Relaxed structures: Pm-3m FeCo(110) on Pnma SrHfO3(001)

4 cells of FeCo(110) on 1 of SrHfO3(001), with [001] along [100]; the film is strained by +2.2% and +1.8% in the plane and −2.2% along its normal. The learned potential PET-MAD placed the film on the substrate, for up to three pairs of terminations. DFT then relaxed up to 6 Å on each side of the interface, with the rest of the substrate held and the rest of the film rigid, and the same atoms of each slab alone.

The interface (24 Co, 24 Fe, 14 Hf, 42 O and 14 Sr atoms), relaxed in r2SCAN+rVV10:
118
Lattice="5.779 0 0 0 8.1463 0 0 0 44.8" pbc="T T F"
O 1.903 0.051 7.1
O 1.902 4.026 7.1
O 5.577 6.112 7.63
Sr 3.018 6.114 7.806
Sr 3.037 2.041 7.962
O 5.605 2.039 8.049
Hf 0.235 4.12 8.061
Hf 0.235 8.103 8.06
O 4.115 4.258 9.217
O 4.116 7.964 9.217
O 1.126 4.311 9.789
O 1.126 7.907 9.787
O 2.74 2.038 10.49
Hf 2.921 0.008 10.862
Sr 0.147 2.038 10.921
Hf 2.921 4.067 10.863
Sr 5.608 6.111 10.908
O 2.985 6.111 11.252
O 4.516 0.291 12.151
O 4.516 3.782 12.151
O 1.627 0.291 12.515
O 1.627 3.782 12.515
O 0.079 6.11 13.381
Sr 3.031 2.037 13.743
Hf 0 0 13.773
Hf 0 4.073 13.773
Sr 2.748 6.11 13.803
O 5.7 2.037 14.166
O 4.152 4.364 15.032
O 4.152 7.855 15.032
O 1.263 4.364 15.395
O 1.263 7.855 15.395
O 2.81 2.037 16.261
Sr 5.638 6.11 16.624
Hf 2.889 0 16.654
Sr 0.141 2.037 16.684
Hf 2.889 4.073 16.654
O 2.969 6.11 17.047
O 4.516 0.291 17.913
O 4.516 3.782 17.913
O 1.627 0.291 18.276
O 1.627 3.782 18.276
O 0.079 6.11 19.142
Hf 0 0 19.535
Sr 3.031 2.037 19.505
Hf 0 4.073 19.535
Sr 2.748 6.11 19.565
O 5.7 2.037 19.927
O 4.152 4.364 20.793
O 4.152 7.855 20.793
O 1.254 4.319 21.173
O 1.256 7.902 21.173
O 2.818 2.036 22.136
Hf 2.901 4.09 22.413
Sr 5.653 6.116 22.383
Hf 2.899 8.126 22.417
Sr 0.109 2.046 22.478
O 2.945 6.109 22.682
O 4.584 0.15 23.625
O 4.591 3.945 23.615
O 1.781 0.103 24.172
O 1.785 3.96 24.167
O 5.74 6.121 24.869
O 5.755 2.048 25.114
Sr 3.102 2.01 25.206
Sr 3.017 6.071 25.192
Hf 0.047 0.025 25.278
Hf 0.049 4.104 25.267
O 4.156 4.098 26.529
O 4.164 8.045 26.56
Fe 5.589 3.406 28.044
Fe 2.62 3.453 27.982
Fe 2.599 7.538 27.988
Co 1.232 1.413 28.106
Co 4.133 1.363 28.148
Co 4.155 5.446 28.104
Co 1.221 5.487 28.07
Fe 5.615 7.512 28.073
Fe 2.684 1.406 30.007
Fe 5.564 1.406 30.025
Co 1.238 3.438 30.007
Co 4.116 3.435 30.016
Fe 2.686 5.476 29.983
Fe 5.565 5.473 30.01
Co 1.24 7.509 30.016
Co 4.116 7.5 30.018
Co 1.234 1.401 32
Co 4.121 1.398 32
Fe 2.675 3.44 31.99
Fe 5.568 3.44 31.988
Co 1.236 5.474 31.993
Co 4.12 5.471 31.995
Fe 2.676 7.511 31.993
Fe 5.568 7.51 31.991
Fe 2.677 1.403 33.963
Fe 5.567 1.403 33.963
Co 1.232 3.44 33.963
Co 4.122 3.44 33.963
Fe 2.677 5.476 33.963
Fe 5.567 5.476 33.963
Co 1.232 7.513 33.963
Co 4.122 7.513 33.963
Co 1.232 1.403 35.919
Co 4.122 1.403 35.919
Fe 2.677 3.44 35.919
Fe 5.567 3.44 35.919
Co 1.232 5.476 35.919
Co 4.122 5.476 35.919
Fe 2.677 7.513 35.919
Fe 5.567 7.513 35.919
Fe 2.677 1.403 37.874
Fe 5.567 1.403 37.874
Co 1.232 3.44 37.874
Co 4.122 3.44 37.874
Fe 2.677 5.476 37.874
Fe 5.567 5.476 37.874
Co 1.232 7.513 37.874
Co 4.122 7.513 37.874

The strained slab of Pm-3m FeCo(110) alone (24 Co and 24 Fe atoms), relaxed in r2SCAN+rVV10:
48
Lattice="5.779 0 0 0 8.1463 0 0 0 23.04" pbc="T T F"
Co 1.19 1.422 6.646
Co 4.079 1.422 6.646
Fe 2.635 3.459 6.593
Fe 5.524 3.459 6.593
Co 1.19 5.495 6.646
Co 4.079 5.495 6.646
Fe 2.635 7.532 6.593
Fe 5.524 7.532 6.593
Fe 2.635 1.418 8.529
Fe 5.524 1.418 8.529
Fe 2.635 5.492 8.529
Fe 5.524 5.492 8.529
Co 1.19 3.455 8.556
Co 4.079 3.455 8.556
Co 1.19 7.528 8.556
Co 4.079 7.528 8.556
Co 1.19 1.424 10.529
Co 4.079 1.424 10.529
Fe 2.635 3.46 10.528
Fe 5.524 3.46 10.528
Co 1.19 5.497 10.529
Co 4.079 5.497 10.529
Fe 2.635 7.533 10.528
Fe 5.524 7.533 10.528
Fe 2.635 1.421 12.498
Fe 5.524 1.421 12.498
Co 1.19 3.458 12.498
Co 4.079 3.458 12.498
Fe 2.635 5.494 12.498
Fe 5.524 5.494 12.498
Co 1.19 7.531 12.498
Co 4.079 7.531 12.498
Co 1.19 1.421 14.453
Co 4.079 1.421 14.453
Fe 2.635 3.458 14.453
Fe 5.524 3.458 14.453
Co 1.19 5.494 14.453
Co 4.079 5.494 14.453
Fe 2.635 7.531 14.453
Fe 5.524 7.531 14.453
Fe 2.635 1.421 16.409
Fe 5.524 1.421 16.409
Co 1.19 3.458 16.409
Co 4.079 3.458 16.409
Fe 2.635 5.494 16.409
Fe 5.524 5.494 16.409
Co 1.19 7.531 16.409
Co 4.079 7.531 16.409

The interface (24 Co, 24 Fe, 14 Hf, 42 O and 14 Sr atoms), relaxed in r2SCAN+rVV10:
118
Lattice="5.779 0 0 0 8.1463 0 0 0 44.8" pbc="T T F"
O 3.834 0.053 7.01
O 1.865 3.99 7.122
O 0.08 6.12 7.709
Sr 2.809 6.144 7.939
Sr 2.91 2.06 8.04
Hf 5.471 8.093 8.044
Hf 0.217 4.112 8.126
O 5.69 2.034 8.203
O 4.085 4.314 9.229
O 1.469 7.964 9.431
O 4.405 7.778 9.626
O 1.128 4.251 9.852
O 2.846 2.035 10.572
Hf 2.866 0.001 10.945
Sr 0.105 2.029 10.94
Hf 2.93 4.072 10.932
Sr 5.72 6.144 10.955
O 2.874 6.103 11.336
O 4.516 0.291 12.214
O 4.516 3.782 12.214
O 1.627 0.291 12.578
O 1.627 3.782 12.578
O 0.079 6.11 13.443
Hf 0 0 13.836
Sr 3.031 2.037 13.806
Hf 0 4.073 13.836
Sr 2.748 6.11 13.866
O 5.7 2.037 14.229
O 4.152 4.364 15.094
O 4.152 7.855 15.094
O 1.263 4.364 15.458
O 1.263 7.855 15.458
O 2.81 2.037 16.324
Hf 2.889 0 16.717
Sr 0.141 2.037 16.747
Hf 2.889 4.073 16.717
Sr 5.638 6.11 16.687
O 2.969 6.11 17.11
O 4.516 0.291 17.975
O 4.516 3.782 17.975
O 1.627 0.291 18.339
O 1.627 3.782 18.339
O 0.079 6.11 19.205
Hf 0 0 19.597
Sr 3.031 2.037 19.567
Hf 0 4.073 19.597
Sr 2.748 6.11 19.627
O 5.7 2.037 19.99
O 4.152 4.364 20.856
O 4.152 7.855 20.856
O 1.245 4.243 21.248
O 1.277 7.925 21.181
O 3.034 2.032 22.212
Hf 2.906 4.086 22.471
Sr 5.743 6.111 22.504
Hf 2.884 8.124 22.455
Sr 0.074 2.049 22.566
O 2.759 6.103 22.722
O 4.577 4.101 23.713
O 1.485 0.293 23.942
O 4.313 8.081 23.975
O 1.73 3.829 24.185
O 0.282 6.1 25.023
Sr 3.008 2.009 25.249
O 5.548 2.023 25.204
Sr 2.908 6.122 25.224
Hf 0.016 4.027 25.367
Hf 0.105 8.114 25.385
O 4.202 4.395 26.607
O 1.616 0.374 26.715
Fe 2.925 1.056 28.138
Fe 5.771 1.112 28.08
Fe 2.906 5.14 28.102
Fe 0.011 5.2 28.064
Co 4.326 3.066 28.179
Co 1.428 3.18 28.187
Co 1.48 7.128 28.186
Co 4.388 7.247 28.196
Co 1.46 1.089 30.099
Co 4.355 1.098 30.101
Fe 0.012 3.126 30.077
Fe 2.901 3.122 30.08
Co 1.459 5.168 30.088
Co 4.35 5.164 30.089
Fe 0.023 7.198 30.084
Fe 2.91 7.192 30.086
Fe 0.018 1.084 32.069
Fe 2.907 1.083 32.069
Co 1.46 3.124 32.072
Co 4.349 3.125 32.073
Fe 0.015 5.156 32.064
Fe 2.905 5.155 32.065
Co 1.463 7.196 32.075
Co 4.352 7.196 32.075
Co 1.462 1.082 34.038
Co 4.351 1.082 34.038
Fe 0.017 3.119 34.038
Fe 2.906 3.119 34.038
Co 1.462 5.155 34.038
Co 4.351 5.155 34.038
Fe 0.017 7.192 34.038
Fe 2.906 7.192 34.038
Fe 0.017 1.082 35.993
Fe 2.906 1.082 35.993
Co 1.462 3.119 35.993
Co 4.351 3.119 35.993
Fe 0.017 5.155 35.993
Fe 2.906 5.155 35.993
Co 1.462 7.192 35.993
Co 4.351 7.192 35.993
Co 1.462 1.082 37.949
Co 4.351 1.082 37.949
Fe 0.017 3.119 37.949
Fe 2.906 3.119 37.949
Co 1.462 5.155 37.949
Co 4.351 5.155 37.949
Fe 0.017 7.192 37.949
Fe 2.906 7.192 37.949
